Relaxed surfaces of CaNb4O8 (Cm)

Miller indices refer to the conventional cell with roughly a = 9.7 Å, b = 10.4 Å, c = 9.7 Å, beta = 94.8°. A slab's termination, or an adsorbate's site, needn't be the most stable one. Unless it was free, the lattice is the bulk crystal's, which may come from another functional.

A (111) slab (6 Ca, 24 Nb and 48 O atoms), relaxed in r2SCAN with the first 39 atoms held:
78
Lattice="7.0693 0 0 -0.1227 12.309 0 0 0 25.1319" pbc="T T F"
O 5.517 1.592 10.574
O 4.201 4.008 10.563
O 1.938 7.893 10.558
O 0.481 10.217 10.567
O 3.444 10.314 10.616
O 6.985 4.082 10.697
Nb 3.571 2.136 10.901
Nb -0.001 8.259 10.909
Nb 0.523 2.232 11.029
Nb 5.652 5.553 11.002
Nb 3.98 8.349 10.963
Nb 2.017 11.711 10.988
Ca 5.413 11.457 11.199
O 0.478 0.302 11.635
O 4.002 6.493 11.563
O 3.528 0.43 12.032
O 5.553 9.05 12.032
O 2.102 2.782 12.102
O 6.898 6.66 12.105
O 5.431 4.823 13.036
O 3.268 8.579 13.027
O 6.872 2.38 13.067
O 1.865 11 13.055
O 1.35 4.943 13.508
O 4.906 11.139 13.482
Ca 3.293 6.086 13.669
Ca 0 0.003 13.972
Nb 1.39 3.063 14.127
Nb 6.799 5.865 14.08
Nb 4.853 9.238 14.092
Nb 3.229 12.063 14.138
Nb 5.404 3.17 14.225
Nb 1.797 9.336 14.219
O 1.981 1.158 14.366
O 5.34 7.291 14.409
O 4.897 1.226 14.515
O 3.446 3.663 14.492
O 1.243 7.395 14.512
O 6.918 9.823 14.533
O 3.924 0.627 7.615
O 0.328 6.761 7.631
O 5.916 9.307 7.588
O 2.433 3.16 7.655
O 5.378 3.19 7.832
O 1.793 9.31 7.822
Ca 3.808 10.512 8.213
Ca 0.404 4.384 8.345
Nb 5.396 1.361 8.623
Nb 0.19 10.223 8.612
Nb 2.399 1.444 8.703
Nb 3.814 4.109 8.665
O 2.492 5.607 8.679
Nb 1.819 7.487 8.653
Nb 5.897 7.583 8.695
O 3.908 8.083 8.938
O 5.843 11.698 8.868
O 0.416 1.93 8.976
O 5.362 5.615 8.963
O 1.722 11.777 8.953
O 1.482 3.491 16.097
O 0.028 5.831 16.106
O 4.94 9.48 16.121
O 3.592 11.926 16.108
O 2.967 5.905 16.154
O 6.342 11.959 16.261
Nb 6.59 3.848 16.443
Nb 3.549 3.903 16.447
Nb 1.568 7.353 16.447
Nb 2.971 10.034 16.44
Nb 5.151 1.218 16.496
Nb -0.019 10.121 16.499
Ca 4.998 7.078 16.816
O -0.013 8.246 17.248
O 3.64 2.179 17.272
O 5.016 4.695 17.426
O 6.394 2.207 17.507
O 2.929 8.26 17.46
O 1.45 10.647 17.54

A (101) slab (12 Ca, 48 Nb and 96 O atoms), relaxed in r2SCAN with the first 55 atoms held:
156
Lattice="10.3144 0 0 0 14.256 0 0 0 28.5781" pbc="T T F"
O 1.726 0.019 12.725
O 8.588 0.019 12.725
O 3.43 3.567 12.693
O 6.885 3.567 12.693
Nb 2.921 5.51 12.732
Nb 7.394 5.51 12.732
O 1.818 7.153 12.698
O 8.497 7.153 12.698
Nb 2.913 8.767 12.681
Nb 7.401 8.767 12.681
O 3.546 10.734 12.67
O 6.769 10.734 12.67
Nb 2.901 12.661 12.703
Nb 7.413 12.661 12.703
Nb 2.906 1.663 12.755
Nb 7.408 1.663 12.755
Nb 5.157 0.043 14.028
Nb 5.157 7.131 14.038
Ca 0 7.16 14.04
O 1.354 2.155 14.184
O 8.961 2.155 14.184
O 1.361 4.99 14.152
O 8.954 4.99 14.152
O 1.388 9.325 14.158
O 8.927 9.325 14.158
O 1.382 12.124 14.187
O 8.933 12.124 14.187
Ca 0 0.002 14.399
Ca 5.157 10.728 14.381
O 3.719 1.341 14.538
O 6.596 1.341 14.538
O 3.712 5.837 14.538
O 6.603 5.837 14.538
O 3.788 8.579 14.499
O 6.526 8.579 14.499
O 3.794 12.848 14.504
O 6.521 12.848 14.504
Nb 0 3.577 14.698
Nb 0 10.72 14.691
Nb 2.244 5.2 15.946
Nb 8.07 5.2 15.946
O 1.611 7.168 15.935
O 8.703 7.168 15.935
O 1.727 0.001 15.958
O 8.587 0.001 15.958
Nb 2.236 1.943 15.997
Nb 8.078 1.943 15.997
O 3.34 3.587 15.962
O 6.975 3.587 15.962
Nb 2.256 9.094 15.968
Nb 8.058 9.094 15.968
O 3.431 10.709 15.99
O 6.884 10.709 15.99
Nb 2.251 12.353 16.019
Nb 8.064 12.353 16.019
Ca 0 0.026 7.763
O 1.368 2.124 7.781
O 8.947 2.124 7.781
O 1.35 5.058 7.804
O 8.965 5.058 7.804
O 1.35 9.239 7.774
O 8.964 9.239 7.774
O 1.366 12.187 7.751
O 8.948 12.187 7.751
Ca 0 7.148 7.898
Nb 0 3.604 8.212
Nb 0 10.698 8.183
O 3.362 3.6 9.316
O 6.952 3.6 9.316
O 3.343 10.704 9.292
O 6.971 10.704 9.292
O 1.812 7.147 9.387
O 8.503 7.147 9.387
O 1.625 0.028 9.46
O 8.689 0.028 9.46
Nb 2.182 2.023 9.514
Nb 8.132 2.023 9.514
Nb 2.162 9.111 9.528
Nb 8.152 9.111 9.528
Nb 2.164 12.292 9.486
Nb 8.151 12.292 9.486
Nb 2.179 5.184 9.555
Nb 8.135 5.184 9.555
Nb 0 3.601 10.82
Nb 0 10.701 10.783
Ca 5.157 10.725 10.762
O 3.795 1.457 10.894
O 6.52 1.457 10.894
Ca 5.157 3.575 10.908
O 3.815 5.706 10.892
O 6.5 5.706 10.892
O 3.815 8.574 10.863
O 6.499 8.574 10.863
O 3.795 12.866 10.867
O 6.519 12.866 10.867
Ca 0 0.016 11.18
O 1.341 2.144 11.318
O 8.973 2.144 11.318
O 1.408 4.933 11.34
O 8.907 4.933 11.34
O 1.427 9.393 11.337
O 8.888 9.393 11.337
O 1.353 12.149 11.316
O 8.962 12.149 11.316
Nb 5.157 0.031 11.445
Nb 5.157 7.142 11.446
Nb 0 3.562 17.295
Ca 5.157 3.585 17.259
O 3.799 5.759 17.323
O 6.515 5.759 17.323
Nb 0 10.734 17.295
O 3.825 1.434 17.359
O 6.489 1.434 17.359
O 3.806 8.597 17.388
O 6.508 8.597 17.388
O 3.83 12.8 17.417
O 6.484 12.8 17.417
Ca 5.157 10.705 17.674
O 1.433 2.257 17.818
O 8.881 2.257 17.818
O 1.363 5.014 17.788
O 8.952 5.014 17.788
O 1.346 9.266 17.781
O 8.969 9.266 17.781
O 1.411 12.062 17.806
O 8.903 12.062 17.806
Ca 0 7.156 17.857
Nb 5.157 7.168 17.904
Nb 5.157 14.251 17.925
Nb 2.956 1.572 19.147
Nb 7.358 1.572 19.147
O 3.554 3.596 19.135
O 6.761 3.596 19.135
Nb 3.006 5.561 19.142
Nb 7.308 5.561 19.142
Nb 2.993 8.746 19.234
Nb 7.322 8.746 19.234
O 3.355 10.699 19.224
O 6.959 10.699 19.224
Nb 2.952 12.716 19.231
Nb 7.363 12.716 19.231
O 1.813 7.128 19.349
O 8.501 7.128 19.349
O 1.838 0.044 19.417
O 8.476 0.044 19.417
Nb 5.157 7.161 20.548
Nb 5.157 0.006 20.557
O 3.8 1.543 20.864
O 6.514 1.543 20.864
Ca 5.157 3.586 20.852
O 3.798 5.636 20.878
O 6.516 5.636 20.878
O 3.699 8.434 20.94
O 6.615 8.434 20.94
O 3.711 12.968 20.927
O 6.603 12.968 20.927
